Relaxed crystal structures

SrCuScTe3 (Cmcm), relaxed in HSEsol:
{"group": "Cmcm", "cell": {"a": 4.209, "b": 14.194, "c": 10.832}, "sites": [["Sr", "4c", 0, 0.757, 0.25], ["Sc", "4a", 0, 0, 0], ["Cu", "4c", 0, 0.4698, 0.25], ["Te", "8f", 0, 0.3632, 0.0547], ["Te", "4c", 0, 0.0773, 0.25]]}

BaHgOTe (P63mc), relaxed in HSEsol:
{"group": "P6_3mc", "cell": {"a": 4.411, "c": 13.021}, "sites": [["Ba", "2b", "1/3", "2/3", 0], ["Hg", "2a", 0, 0, 0.2035], ["O", "2a", 0, 0, 0.0375], ["Te", "2b", "1/3", "2/3", 0.2918]]}

Cu2ZnSiTe4 (I-4), relaxed in HSEsol:
{"group": "I-4", "cell": {"a": 5.947, "c": 11.759}, "sites": [["Cu", "2a", 0, 0, 0], ["Cu", "2c", 0, 0.5, 0.25], ["Zn", "2d", 0, 0.5, 0.75], ["Si", "2b", 0, 0, 0.5], ["Te", "8g", 0.2485, 0.2589, 0.1231]]}
